Relaxed surfaces of NiCuZn2 (P4/mmm)

Miller indices refer to the conventional cell with roughly a = 3.8 Å, c = 3.2 Å. A slab's termination, or an adsorbate's site, needn't be the most stable one. Unless it was free, the lattice is the bulk crystal's, which may come from another functional.

A (111) slab (4 Cu, 4 Ni and 8 Zn atoms), relaxed in r2SCAN:
16
Lattice="5.0556 0 0 2.231 4.5367 0 0 0 20.4129" pbc="T T F"
Zn 2.529 0.005 6.917
Zn 1.12 2.268 6.917
Cu 3.649 2.272 7.109
Ni 7.276 4.53 7.261
Cu 1.405 0.875 9.114
Ni 5.056 3.148 9.078
Zn 3.899 0.875 9.222
Zn 2.506 3.113 9.222
Zn 5.375 1.793 11.191
Zn 3.981 4.032 11.191
Ni 2.825 1.759 11.335
Cu 6.475 4.032 11.299
Ni 0.604 0.376 13.152
Cu 4.232 2.635 13.304
Zn 3.12 0.365 13.496
Zn 1.704 2.639 13.496

A (111) slab with H added as an adsorbate (4 Cu, 1 H, 4 Ni and 8 Zn atoms), relaxed in r2SCAN with the first 8 atoms held:
17
Lattice="5.0556 0 0 2.231 4.5367 0 0 0 20.4129" pbc="T T F"
Zn 2.529 0.005 5.667
Zn 1.12 2.268 5.667
Cu 3.649 2.272 5.859
Ni 7.276 4.53 6.011
Ni 5.056 3.148 7.828
Cu 1.405 0.875 7.864
Zn 3.899 0.875 7.972
Zn 2.506 3.113 7.972
Zn 5.356 1.778 9.927
Zn 3.96 4.016 9.964
Cu 6.462 4.015 10.042
Ni 2.805 1.747 10.075
Ni 0.579 0.392 11.949
Cu 4.232 2.603 12.092
Zn 3.1 0.344 12.181
Zn 1.736 2.655 12.22
H 5.321 1.556 13.007

A (111) slab with H added as an adsorbate (4 Cu, 1 H, 4 Ni and 8 Zn atoms), relaxed in r2SCAN with the first 8 atoms held:
17
Lattice="5.0556 0 0 2.231 4.5367 0 0 0 20.4129" pbc="T T F"
Zn 2.529 0.005 5.667
Zn 1.12 2.268 5.667
Cu 3.649 2.272 5.859
Ni 7.276 4.53 6.011
Ni 5.056 3.148 7.828
Cu 1.405 0.875 7.864
Zn 3.899 0.875 7.972
Zn 2.506 3.113 7.972
Zn 5.376 1.779 9.935
Zn 3.969 4.039 9.935
Ni 2.822 1.757 10.074
Cu 6.47 4.028 10.068
Ni 0.567 0.353 11.962
Cu 4.181 2.603 12.007
Zn 3.086 0.329 12.228
Zn 1.657 2.624 12.228
H 1.349 0.84 13.195

A (111) slab with CH3 added as an adsorbate (1 C, 4 Cu, 3 H, 4 Ni and 8 Zn atoms), relaxed in r2SCAN with the first 8 atoms held:
20
Lattice="5.0556 0 0 2.231 4.5367 0 0 0 20.4129" pbc="T T F"
Zn 2.529 0.005 5.667
Zn 1.12 2.268 5.667
Cu 3.649 2.272 5.859
Ni 7.276 4.53 6.011
Ni 5.056 3.148 7.828
Cu 1.405 0.875 7.864
Zn 3.899 0.875 7.972
Zn 2.506 3.113 7.972
Zn 5.374 1.759 9.955
Zn 3.948 4.046 9.956
Cu 6.473 4.033 10.024
Ni 2.826 1.76 10.061
Cu 4.198 2.612 11.999
Ni 0.559 0.347 12.129
Zn 3.086 0.338 12.128
Zn 1.666 2.625 12.123
C 0.745 0.431 14.099
H 1.692 0.829 14.473
H 5.003 1.057 14.502
H 2.863 3.964 14.51
